Relaxed structures from a DFT study of Al on Ru's site at the coherent twin boundary on (111) in Ru (Fm-3m)

They can include metastable forms and reference structures, such as a clean host or a free molecule. Learned potentials proposed many of the starting structures, and made any amorphous part.

A guest at one site (AlRu191), relaxed in r2SCAN:
192
Lattice="8.0305 -4.6364 0 0 9.2729 0 0 0 34.8831" pbc="T T T"
Ru 4.014 -2.316 0.038
Ru 6.695 -2.318 0.038
Ru 0 0 0.041
Ru 2.677 -0.001 0.037
Ru 5.353 0 0.041
Ru 1.338 2.318 0.037
Ru 4.016 2.318 0.037
Ru 6.69 2.318 0.038
Ru 0.001 4.634 0.038
Ru 2.677 4.636 0.041
Ru 5.352 4.634 0.038
Ru 1.34 6.957 0.038
Ru 5.354 -3.091 2.24
Ru 8.027 -3.091 2.225
Ru 4.017 -0.776 2.225
Ru 6.685 -0.769 2.224
Ru 2.677 1.545 2.228
Ru 5.357 1.545 2.225
Ru 1.337 3.867 2.225
Ru 4.017 3.867 2.225
Ru 6.699 3.868 2.224
Ru 0 6.182 2.24
Ru 2.677 6.174 2.224
Ru 1.337 8.497 2.225
Ru 5.359 -1.552 4.389
Ru 2.677 -1.535 4.421
Ru 1.347 0.778 4.396
Ru 4.007 0.778 4.396
Ru 6.7 0.771 4.389
Ru 0.009 3.086 4.421
Ru 2.677 3.081 4.396
Ru 5.345 3.086 4.421
Ru 8.025 3.085 4.389
Ru 1.336 5.417 4.389
Ru 4.018 5.417 4.389
Ru 6.684 5.408 4.389
Ru 6.699 -2.313 6.627
Ru 0.005 0.003 6.628
Ru 2.677 -0.038 6.566
Ru 5.348 0.003 6.628
Ru 8.029 -0.008 6.627
Ru 1.306 2.337 6.566
Ru 4.048 2.337 6.566
Ru 6.686 2.324 6.627
Ru 2.677 4.63 6.628
Ru 5.355 4.628 6.627
Ru 1.347 6.958 6.627
Ru 4.007 6.958 6.627
Ru 5.354 -3.091 8.762
Ru 8.03 -3.101 8.762
Ru 4.025 -0.768 8.762
Ru 6.693 -0.773 8.762
Al 2.677 1.545 8.762
Ru 5.355 1.535 8.762
Ru 1.347 3.87 8.762
Ru 4.007 3.87 8.762
Ru 6.691 3.863 8.762
Ru 0 6.182 8.762
Ru 2.677 6.183 8.762
Ru 1.329 8.505 8.762
Ru 6.699 -2.313 10.896
Ru 0.005 0.003 10.896
Ru 5.348 0.003 10.896
Ru 8.029 -0.008 10.896
Ru 6.686 2.324 10.896
Ru 2.677 4.63 10.896
Ru 5.355 4.628 10.896
Ru 1.347 6.958 10.896
Ru 4.007 6.958 10.896
Ru 2.677 -0.038 10.957
Ru 1.306 2.337 10.957
Ru 4.048 2.337 10.957
Ru 5.359 -1.552 13.134
Ru 2.677 -1.535 13.102
Ru 1.347 0.778 13.128
Ru 4.007 0.778 13.128
Ru 6.7 0.771 13.134
Ru 0.009 3.086 13.102
Ru 2.677 3.081 13.128
Ru 5.345 3.086 13.102
Ru 8.025 3.085 13.134
Ru 1.336 5.417 13.134
Ru 4.018 5.417 13.134
Ru 6.684 5.408 13.134
Ru 5.354 -3.091 15.283
Ru 8.027 -3.091 15.298
Ru 4.017 -0.776 15.298
Ru 6.685 -0.769 15.299
Ru 2.677 1.545 15.296
Ru 5.357 1.545 15.298
Ru 1.337 3.867 15.298
Ru 4.017 3.867 15.298
Ru 6.699 3.868 15.299
Ru 0 6.182 15.283
Ru 2.677 6.174 15.299
Ru 1.337 8.497 15.298
Ru 4.014 -2.316 17.485
Ru 6.695 -2.318 17.485
Ru 0 0 17.482
Ru 2.677 -0.001 17.487
Ru 5.353 0 17.482
Ru 1.338 2.318 17.487
Ru 4.016 2.318 17.487
Ru 6.69 2.318 17.485
Ru 0.001 4.634 17.485
Ru 2.677 4.636 17.482
Ru 5.352 4.634 17.485
Ru 1.34 6.957 17.485
Ru 6.692 -3.863 19.677
Ru 5.354 -1.546 19.677
Ru 8.03 -1.545 19.673
Ru 1.338 0.772 19.673
Ru 4.016 0.772 19.673
Ru 6.692 0.773 19.677
Ru 2.677 3.091 19.673
Ru 5.355 3.091 19.673
Ru 1.338 5.409 19.677
Ru 4.016 5.409 19.677
Ru 0 7.727 19.677
Ru 2.677 7.726 19.673
Ru 5.354 -3.091 21.84
Ru 1.339 -0.772 21.841
Ru 4.015 -0.772 21.841
Ru 6.692 -0.772 21.84
Ru 0.001 1.546 21.841
Ru 2.677 1.545 21.847
Ru 5.353 1.546 21.841
Ru 1.338 3.863 21.841
Ru 4.015 3.863 21.841
Ru 6.693 3.864 21.84
Ru 0 6.182 21.84
Ru 2.677 6.181 21.84
Ru 4.016 -2.319 24.066
Ru 6.691 -2.319 24.066
Ru 0 0 24.066
Ru 2.677 0.001 24.065
Ru 5.354 0 24.066
Ru 1.339 2.318 24.065
Ru 4.014 2.318 24.065
Ru 6.693 2.318 24.066
Ru 0 4.637 24.066
Ru 2.677 4.637 24.066
Ru 5.354 4.637 24.066
Ru 1.338 6.954 24.066
Ru 6.693 -3.864 26.203
Ru 2.677 -1.546 26.203
Ru 5.354 -1.545 26.203
Ru 1.338 0.773 26.203
Ru 4.015 0.773 26.203
Ru 6.692 0.773 26.203
Ru 0 3.091 26.203
Ru 2.677 3.091 26.203
Ru 5.354 3.091 26.203
Ru 1.339 5.409 26.203
Ru 4.015 5.409 26.203
Ru 0 7.728 26.203
Ru 4.016 -2.319 28.34
Ru 6.691 -2.319 28.34
Ru 0 0 28.34
Ru 2.677 0.001 28.341
Ru 5.354 0 28.34
Ru 1.339 2.318 28.341
Ru 4.014 2.318 28.341
Ru 6.693 2.318 28.34
Ru 0 4.637 28.34
Ru 2.677 4.637 28.34
Ru 5.354 4.637 28.34
Ru 1.338 6.954 28.34
Ru 5.354 -3.091 30.567
Ru 1.339 -0.772 30.566
Ru 4.015 -0.772 30.566
Ru 6.692 -0.772 30.566
Ru 0.001 1.546 30.566
Ru 2.677 1.545 30.559
Ru 5.353 1.546 30.566
Ru 1.338 3.863 30.566
Ru 4.015 3.863 30.566
Ru 6.693 3.864 30.566
Ru 0 6.182 30.567
Ru 2.677 6.181 30.566
Ru 6.692 -3.863 32.73
Ru 5.354 -1.546 32.73
Ru 8.03 -1.545 32.733
Ru 1.338 0.772 32.734
Ru 4.016 0.772 32.734
Ru 6.692 0.773 32.73
Ru 2.677 3.091 32.734
Ru 5.355 3.091 32.733
Ru 1.338 5.409 32.73
Ru 4.016 5.409 32.73
Ru 0 7.727 32.73
Ru 2.677 7.726 32.733

A guest at one site (AlRu191), relaxed in r2SCAN:
192
Lattice="8.0305 -4.6364 0 0 9.2729 0 0 0 34.8831" pbc="T T T"
Ru 4.013 -2.317 0.037
Ru 6.692 -2.315 0.036
Ru 0 0 0.038
Ru 2.679 -0.002 0.036
Ru 1.338 2.321 0.036
Ru 4.018 2.32 0.037
Ru 6.689 2.317 0.036
Ru 0 4.633 0.037
Ru 5.351 4.635 0.036
Ru 1.341 6.953 0.036
Ru 5.354 0 0.05
Ru 2.677 4.636 0.05
Ru 5.357 -3.093 2.245
Ru 1.334 -0.77 2.228
Ru 4.02 -0.772 2.226
Ru 6.689 -0.769 2.226
Ru 0 1.54 2.228
Ru 2.673 1.544 2.245
Ru 5.352 1.541 2.226
Ru 1.342 3.867 2.226
Ru 4.01 3.865 2.226
Ru 6.697 3.866 2.228
Ru 0 6.186 2.245
Ru 2.678 6.177 2.226
Ru 6.67 -3.851 4.37
Ru 5.355 -1.556 4.397
Ru 2.665 -1.539 4.409
Ru 1.36 0.785 4.37
Ru 4.006 0.777 4.397
Ru 6.701 0.779 4.397
Ru 0 3.077 4.409
Ru 2.676 3.081 4.397
Ru 5.365 3.098 4.409
Ru 1.33 5.415 4.397
Ru 4.025 5.414 4.397
Ru 0 7.702 4.37
Ru 4.013 -2.317 6.63
Ru 6.677 -2.278 6.619
Al 0 0 6.555
Ru 2.719 -0.007 6.619
Ru 5.354 0 6.63
Ru 4.018 2.32 6.63
Ru 6.665 2.286 6.619
Ru 1.353 2.358 6.619
Ru 0 4.633 6.63
Ru 2.677 4.636 6.63
Ru 5.312 4.629 6.619
Ru 1.366 6.922 6.619
Ru 5.36 -3.095 8.757
Ru 1.329 -0.767 8.776
Ru 4.016 -0.774 8.768
Ru 6.693 -0.772 8.768
Ru 0 1.535 8.776
Ru 2.67 1.542 8.757
Ru 5.353 1.545 8.768
Ru 1.338 3.865 8.768
Ru 4.015 3.863 8.768
Ru 6.702 3.869 8.776
Ru 0 6.189 8.757
Ru 2.678 6.182 8.768
Ru 4.015 -2.318 10.891
Ru 6.706 -2.306 10.909
Ru 0 0 10.895
Ru 2.681 -0.018 10.909
Ru 5.354 0 10.903
Ru 1.325 2.331 10.909
Ru 4.016 2.319 10.891
Ru 6.674 2.324 10.909
Ru 0 4.636 10.891
Ru 2.677 4.636 10.903
Ru 5.35 4.618 10.909
Ru 1.356 6.96 10.909
Ru 6.687 -3.861 13.131
Ru 2.674 -1.544 13.122
Ru 5.356 -1.55 13.126
Ru 1.343 0.776 13.131
Ru 4.01 0.773 13.126
Ru 6.695 0.777 13.126
Ru 0 3.087 13.122
Ru 2.675 3.087 13.126
Ru 5.357 3.093 13.122
Ru 1.336 5.413 13.126
Ru 4.02 5.41 13.126
Ru 0 7.722 13.131
Ru 5.353 -3.09 15.293
Ru 1.338 -0.773 15.292
Ru 4.015 -0.772 15.296
Ru 6.692 -0.773 15.296
Ru 0 1.545 15.292
Ru 2.678 1.546 15.293
Ru 5.354 1.545 15.296
Ru 1.339 3.863 15.296
Ru 4.015 3.864 15.296
Ru 6.692 3.864 15.292
Ru 0 6.181 15.293
Ru 2.676 6.182 15.296
Ru 4.016 -2.318 17.484
Ru 6.691 -2.318 17.483
Ru 0 0 17.482
Ru 2.677 0 17.483
Ru 5.354 0 17.483
Ru 1.339 2.319 17.483
Ru 4.015 2.318 17.484
Ru 6.692 2.317 17.483
Ru 0 4.637 17.484
Ru 2.677 4.636 17.483
Ru 5.353 4.637 17.483
Ru 1.338 6.954 17.483
Ru 6.693 -3.864 19.674
Ru 2.676 -1.545 19.675
Ru 5.354 -1.546 19.675
Ru 1.338 0.772 19.674
Ru 4.015 0.773 19.675
Ru 6.692 0.773 19.675
Ru 0 3.09 19.675
Ru 2.677 3.091 19.675
Ru 5.354 3.091 19.675
Ru 1.338 5.41 19.675
Ru 4.016 5.409 19.675
Ru 0 7.728 19.674
Ru 5.354 -3.091 21.84
Ru 1.339 -0.773 21.84
Ru 4.015 -0.773 21.84
Ru 6.692 -0.773 21.84
Ru 0 1.547 21.84
Ru 2.676 1.545 21.84
Ru 5.354 1.546 21.84
Ru 1.338 3.864 21.84
Ru 4.015 3.864 21.84
Ru 6.691 3.863 21.84
Ru 0 6.182 21.84
Ru 2.677 6.182 21.84
Ru 4.016 -2.319 24.066
Ru 6.692 -2.319 24.066
Ru 0 0 24.066
Ru 2.676 0.001 24.066
Ru 5.354 0 24.065
Ru 1.339 2.318 24.066
Ru 4.014 2.318 24.066
Ru 6.693 2.318 24.066
Ru 0 4.637 24.066
Ru 2.677 4.636 24.065
Ru 5.354 4.637 24.066
Ru 1.338 6.955 24.066
Ru 6.692 -3.864 26.203
Ru 2.677 -1.545 26.203
Ru 5.354 -1.545 26.203
Ru 1.338 0.773 26.203
Ru 4.016 0.773 26.203
Ru 6.692 0.772 26.203
Ru 0 3.091 26.203
Ru 2.677 3.091 26.203
Ru 5.354 3.091 26.203
Ru 1.339 5.409 26.203
Ru 4.015 5.409 26.203
Ru 0 7.727 26.203
Ru 4.015 -2.318 28.34
Ru 6.692 -2.319 28.34
Ru 0 0 28.338
Ru 2.677 0 28.34
Ru 5.354 0 28.341
Ru 1.339 2.318 28.34
Ru 4.015 2.318 28.34
Ru 6.693 2.318 28.34
Ru 0 4.637 28.34
Ru 2.677 4.636 28.341
Ru 5.354 4.637 28.34
Ru 1.338 6.955 28.34
Ru 5.352 -3.09 30.567
Ru 1.339 -0.773 30.566
Ru 4.015 -0.772 30.566
Ru 6.692 -0.773 30.566
Ru 0 1.546 30.566
Ru 2.678 1.546 30.567
Ru 5.354 1.545 30.566
Ru 1.339 3.864 30.566
Ru 4.015 3.864 30.566
Ru 6.692 3.863 30.566
Ru 0 6.18 30.567
Ru 2.677 6.182 30.566
Ru 6.692 -3.863 32.73
Ru 2.675 -1.545 32.733
Ru 5.354 -1.547 32.731
Ru 1.339 0.773 32.73
Ru 4.013 0.773 32.731
Ru 6.693 0.774 32.731
Ru 0 3.089 32.733
Ru 2.676 3.089 32.731
Ru 5.355 3.092 32.733
Ru 1.337 5.411 32.731
Ru 4.017 5.41 32.731
Ru 0 7.727 32.73

A guest at one site (AlRu191), relaxed in r2SCAN:
192
Lattice="8.0305 -4.6364 0 0 9.2729 0 0 0 34.8831" pbc="T T T"
Ru 0.006 0.003 0.038
Ru 2.671 0.003 0.038
Ru 5.362 0.001 0.032
Ru 8.026 0.007 0.032
Ru 1.338 2.311 0.038
Ru 6.688 2.311 0.032
Ru 2.682 4.643 0.032
Ru 5.345 4.637 0.032
Ru 4.019 6.947 0.032
Ru 6.698 -2.322 0.058
Ru 4.009 2.315 0.058
Ru 1.338 6.962 0.058
Ru 5.361 -3.085 2.229
Ru 8.01 -3.079 2.194
Ru 4.001 -0.765 2.247
Ru 6.691 -0.782 2.229
Ru 2.698 1.557 2.194
Ru 5.346 1.551 2.229
Ru 1.338 3.848 2.247
Ru 4.017 3.854 2.229
Ru 6.706 3.872 2.247
Ru 0.009 6.186 2.229
Ru 2.668 6.186 2.229
Ru 1.338 8.476 2.194
Ru 5.354 -1.546 4.399
Ru 8.01 -1.514 4.401
Al 1.338 0.773 4.414
Ru 4.052 0.775 4.401
Ru 6.692 0.773 4.392
Ru 2.697 3.122 4.401
Ru 5.353 3.091 4.399
Ru 8.014 3.058 4.401
Ru 1.338 5.41 4.399
Ru 4.015 5.409 4.392
Ru 6.655 5.411 4.401
Ru 2.694 7.694 4.401
Ru 4.014 -2.299 6.627
Ru 6.703 -2.325 6.62
Ru 5.337 -0.008 6.627
Ru 4.004 2.312 6.62
Ru 6.693 2.337 6.627
Ru 0.016 4.626 6.627
Ru 2.661 4.626 6.627
Ru 5.371 4.628 6.627
Ru 1.338 6.968 6.62
Ru 2.706 -0.017 6.652
Ru 1.338 2.352 6.652
Ru 8.002 4.62 6.652
Ru 5.353 -3.089 8.765
Ru 8.03 -3.09 8.766
Ru 4.013 -0.771 8.757
Ru 6.69 -0.773 8.765
Ru 2.678 1.546 8.766
Ru 5.355 1.547 8.765
Ru 1.338 3.861 8.757
Ru 4.017 3.864 8.765
Ru 6.694 3.865 8.757
Ru 0.001 6.18 8.765
Ru 2.676 6.18 8.765
Ru 1.338 8.499 8.766
Ru 6.693 -2.319 10.894
Ru 0.003 0.001 10.909
Ru 2.674 0.001 10.909
Ru 5.354 0.004 10.9
Ru 8.027 -0.002 10.9
Ru 1.338 2.315 10.909
Ru 4.014 2.318 10.894
Ru 6.696 2.316 10.9
Ru 2.681 4.634 10.9
Ru 5.354 4.641 10.9
Ru 1.338 6.956 10.894
Ru 4.012 6.952 10.9
Ru 2.679 -1.545 13.128
Ru 5.352 -1.544 13.128
Ru 1.338 0.773 13.125
Ru 4.016 0.771 13.128
Ru 6.692 0.773 13.124
Ru 0.001 3.092 13.128
Ru 2.676 3.092 13.128
Ru 5.355 3.092 13.128
Ru 8.029 3.091 13.128
Ru 1.338 5.407 13.128
Ru 4.015 5.409 13.124
Ru 6.691 5.408 13.128
Ru 5.354 -3.091 15.293
Ru 8.029 -3.09 15.293
Ru 4.015 -0.773 15.29
Ru 6.692 -0.773 15.293
Ru 2.678 1.546 15.293
Ru 5.353 1.546 15.293
Ru 1.338 3.864 15.29
Ru 4.015 3.863 15.293
Ru 6.692 3.864 15.29
Ru 0 6.182 15.293
Ru 2.676 6.182 15.293
Ru 1.338 8.499 15.293
Ru 4.015 -2.319 17.483
Ru 6.692 -2.318 17.483
Ru 0.001 0 17.483
Ru 2.676 0 17.483
Ru 5.354 0.001 17.483
Ru 1.338 2.318 17.483
Ru 4.015 2.318 17.483
Ru 6.693 2.318 17.483
Ru -0.001 4.636 17.483
Ru 2.677 4.636 17.483
Ru 5.354 4.637 17.483
Ru 1.338 6.954 17.483
Ru 6.692 -3.864 19.673
Ru 2.677 -1.546 19.673
Ru 5.354 -1.545 19.674
Ru 1.338 0.773 19.674
Ru 4.016 0.772 19.673
Ru 6.692 0.773 19.674
Ru 0 3.091 19.673
Ru 2.677 3.091 19.673
Ru 5.354 3.091 19.674
Ru 1.338 5.409 19.674
Ru 4.015 5.409 19.674
Ru -0.001 7.727 19.673
Ru 5.354 -3.091 21.84
Ru 1.338 -0.773 21.839
Ru 4.015 -0.773 21.839
Ru 6.692 -0.773 21.84
Ru 0 1.545 21.839
Ru 2.677 1.545 21.839
Ru 5.353 1.546 21.84
Ru 1.338 3.864 21.839
Ru 4.015 3.863 21.84
Ru 6.692 3.864 21.839
Ru 0.001 6.182 21.84
Ru 2.676 6.182 21.84
Ru 4.015 -2.318 24.065
Ru 6.692 -2.318 24.065
Ru 0 0 24.065
Ru 2.677 0 24.065
Ru 5.354 0 24.065
Ru 1.338 2.319 24.065
Ru 4.016 2.319 24.065
Ru 6.692 2.318 24.065
Ru 0 4.636 24.065
Ru 2.677 4.636 24.065
Ru 5.354 4.637 24.065
Ru 1.338 6.954 24.065
Ru 6.692 -3.863 26.202
Ru 2.676 -1.546 26.202
Ru 5.354 -1.546 26.202
Ru 1.338 0.773 26.2
Ru 4.015 0.773 26.202
Ru 6.692 0.773 26.202
Ru 0 3.091 26.202
Ru 2.677 3.091 26.202
Ru 5.353 3.091 26.202
Ru 1.338 5.41 26.202
Ru 4.015 5.409 26.202
Ru 0 7.727 26.202
Ru 4.015 -2.318 28.338
Ru 6.691 -2.317 28.341
Ru 2.678 -0.001 28.341
Ru 5.353 0 28.338
Ru 1.338 2.32 28.341
Ru 4.017 2.319 28.341
Ru 6.692 2.318 28.338
Ru 0 4.636 28.338
Ru 2.677 4.636 28.338
Ru 5.354 4.636 28.338
Ru 8.029 4.636 28.341
Ru 1.338 6.953 28.341
Ru 5.355 -3.091 30.565
Ru 1.338 -0.772 30.562
Ru 4.014 -0.772 30.567
Ru 6.693 -0.774 30.565
Ru 0 1.545 30.562
Ru 2.677 1.545 30.562
Ru 5.352 1.546 30.565
Ru 1.338 3.862 30.567
Ru 4.015 3.862 30.565
Ru 6.693 3.864 30.567
Ru 0.001 6.183 30.565
Ru 2.676 6.183 30.565
Ru 2.679 -1.547 32.728
Ru 5.349 -1.543 32.727
Ru 1.338 0.773 32.729
Ru 4.017 0.771 32.728
Ru 6.692 0.773 32.743
Ru 0 3.094 32.728
Ru 2.677 3.094 32.728
Ru 5.358 3.093 32.727
Ru 8.028 3.09 32.728
Ru 1.338 5.404 32.727
Ru 4.015 5.409 32.743
Ru 6.69 5.408 32.728

A guest at one site (AlRu191), relaxed in r2SCAN:
192
Lattice="8.0305 -4.6364 0 0 9.2729 0 0 0 34.8831" pbc="T T T"
Ru 4.007 -2.312 0.038
Ru 6.701 -2.314 0.038
Ru 0.012 0.007 0.049
Ru 2.677 -0.025 0.008
Ru 5.342 0.007 0.049
Ru 1.317 2.331 0.008
Ru 4.037 2.331 0.008
Ru 6.683 2.322 0.038
Ru 0.001 4.627 0.038
Ru 2.677 4.623 0.049
Ru 5.353 4.627 0.038
Ru 1.346 6.96 0.038
Ru 5.354 -3.091 2.231
Ru 7.994 -3.091 2.232
Ru 4.034 -0.804 2.232
Ru 6.691 -0.772 2.233
Al 2.677 1.545 2.225
Ru 5.39 1.545 2.232
Ru 1.32 3.896 2.232
Ru 4.033 3.896 2.232
Ru 6.693 3.864 2.233
Ru 0 6.182 2.231
Ru 2.677 6.181 2.233
Ru 1.32 8.468 2.232
Ru 6.7 -3.869 4.401
Ru 2.677 -1.533 4.385
Ru 5.354 -1.536 4.401
Ru 1.32 0.762 4.437
Ru 4.034 0.762 4.437
Ru 6.684 0.768 4.401
Ru 0.011 3.085 4.385
Ru 2.677 3.112 4.437
Ru 5.343 3.085 4.385
Ru 1.347 5.404 4.401
Ru 4.007 5.404 4.401
Ru 0 7.737 4.401
Ru 6.683 -2.321 6.632
Ru 0.007 0.004 6.603
Ru 2.677 0.007 6.627
Ru 5.346 0.004 6.603
Ru 8.028 0.009 6.632
Ru 1.344 2.315 6.627
Ru 4.009 2.315 6.627
Ru 6.701 2.316 6.632
Ru 2.677 4.628 6.603
Ru 5.356 4.646 6.632
Ru 1.332 6.948 6.632
Ru 4.022 6.948 6.632
Ru 5.354 -3.091 8.757
Ru 1.337 -0.772 8.765
Ru 4.017 -0.772 8.765
Ru 6.693 -0.773 8.766
Ru 0 1.544 8.765
Ru 2.677 1.545 8.765
Ru 5.354 1.544 8.765
Ru 1.339 3.865 8.765
Ru 4.014 3.865 8.765
Ru 6.691 3.863 8.766
Ru 0 6.182 8.757
Ru 2.677 6.183 8.766
Ru 4.013 -2.315 10.905
Ru 6.696 -2.318 10.905
Ru 2.677 -0.004 10.901
Ru 5.355 -0.001 10.896
Ru 1.335 2.32 10.901
Ru 4.019 2.32 10.901
Ru 6.688 2.319 10.905
Ru 0.001 4.633 10.905
Ru 2.677 4.638 10.896
Ru 5.352 4.633 10.905
Ru 8.029 4.635 10.896
Ru 1.341 6.958 10.905
Ru 6.691 -3.863 13.127
Ru 2.677 -1.545 13.124
Ru 5.353 -1.547 13.127
Ru 1.34 0.773 13.127
Ru 4.014 0.773 13.127
Ru 6.693 0.774 13.127
Ru 0.001 3.091 13.124
Ru 2.677 3.09 13.127
Ru 5.353 3.091 13.124
Ru 1.337 5.41 13.127
Ru 4.017 5.41 13.127
Ru 0 7.726 13.127
Ru 5.354 -3.091 15.291
Ru 1.338 -0.772 15.293
Ru 4.016 -0.772 15.293
Ru 6.692 -0.773 15.293
Ru 0 1.545 15.293
Ru 2.677 1.545 15.289
Ru 5.354 1.545 15.293
Ru 1.339 3.864 15.293
Ru 4.015 3.864 15.293
Ru 6.692 3.864 15.293
Ru 0 6.182 15.291
Ru 2.677 6.182 15.293
Ru 4.015 -2.318 17.483
Ru 6.692 -2.318 17.483
Ru 0 0 17.482
Ru 2.677 0 17.483
Ru 5.354 0 17.482
Ru 1.339 2.318 17.483
Ru 4.015 2.318 17.483
Ru 6.692 2.318 17.483
Ru 0 4.636 17.483
Ru 2.677 4.637 17.482
Ru 5.354 4.636 17.483
Ru 1.338 6.955 17.483
Ru 6.692 -3.864 19.673
Ru 2.677 -1.546 19.673
Ru 5.354 -1.545 19.673
Ru 1.338 0.773 19.673
Ru 4.015 0.773 19.673
Ru 6.692 0.773 19.673
Ru 0 3.091 19.673
Ru 2.677 3.091 19.673
Ru 5.354 3.091 19.673
Ru 1.339 5.409 19.673
Ru 4.015 5.409 19.673
Ru 0 7.728 19.673
Ru 5.354 -3.091 21.84
Ru 1.339 -0.773 21.839
Ru 4.015 -0.773 21.839
Ru 6.692 -0.773 21.839
Ru 0 1.546 21.839
Ru 2.677 1.545 21.84
Ru 5.354 1.546 21.839
Ru 1.338 3.863 21.839
Ru 4.015 3.863 21.839
Ru 6.692 3.864 21.839
Ru 0 6.182 21.84
Ru 2.677 6.182 21.839
Ru 4.016 -2.319 24.064
Ru 6.691 -2.318 24.064
Ru 0 0 24.065
Ru 2.677 0 24.065
Ru 5.353 0 24.065
Ru 1.339 2.318 24.065
Ru 4.015 2.318 24.065
Ru 6.693 2.318 24.064
Ru 0 4.637 24.064
Ru 2.677 4.636 24.065
Ru 5.354 4.637 24.064
Ru 1.338 6.954 24.064
Ru 6.693 -3.864 26.201
Ru 2.677 -1.546 26.203
Ru 5.354 -1.545 26.201
Ru 1.338 0.773 26.203
Ru 4.016 0.773 26.203
Ru 6.692 0.773 26.201
Ru -0.001 3.091 26.203
Ru 2.677 3.091 26.203
Ru 5.354 3.091 26.203
Ru 1.339 5.409 26.201
Ru 4.015 5.409 26.201
Ru 0 7.728 26.201
Ru 4.013 -2.316 28.339
Ru 6.695 -2.318 28.339
Ru 0.001 0.001 28.343
Ru 2.677 -0.002 28.338
Ru 5.353 0.001 28.343
Ru 1.337 2.319 28.338
Ru 4.017 2.319 28.338
Ru 6.689 2.319 28.339
Ru 0.001 4.634 28.339
Ru 2.677 4.635 28.343
Ru 5.353 4.634 28.339
Ru 1.34 6.957 28.339
Ru 5.354 -3.091 30.574
Ru 8.028 -3.092 30.561
Ru 4.018 -0.774 30.561
Ru 6.689 -0.771 30.562
Ru 2.677 1.545 30.563
Ru 5.356 1.544 30.561
Ru 1.339 3.866 30.561
Ru 4.015 3.866 30.561
Ru 6.696 3.866 30.562
Ru 0 6.182 30.574
Ru 2.677 6.178 30.562
Ru 1.336 8.499 30.561
Ru 5.356 -1.552 32.727
Ru 2.677 -1.537 32.749
Ru 1.344 0.776 32.73
Ru 4.01 0.776 32.73
Ru 6.699 0.774 32.727
Ru 0.008 3.087 32.749
Ru 2.677 3.085 32.73
Ru 5.346 3.087 32.749
Ru 8.028 3.085 32.727
Ru 1.334 5.414 32.727
Ru 4.019 5.414 32.727
Ru 6.686 5.41 32.727
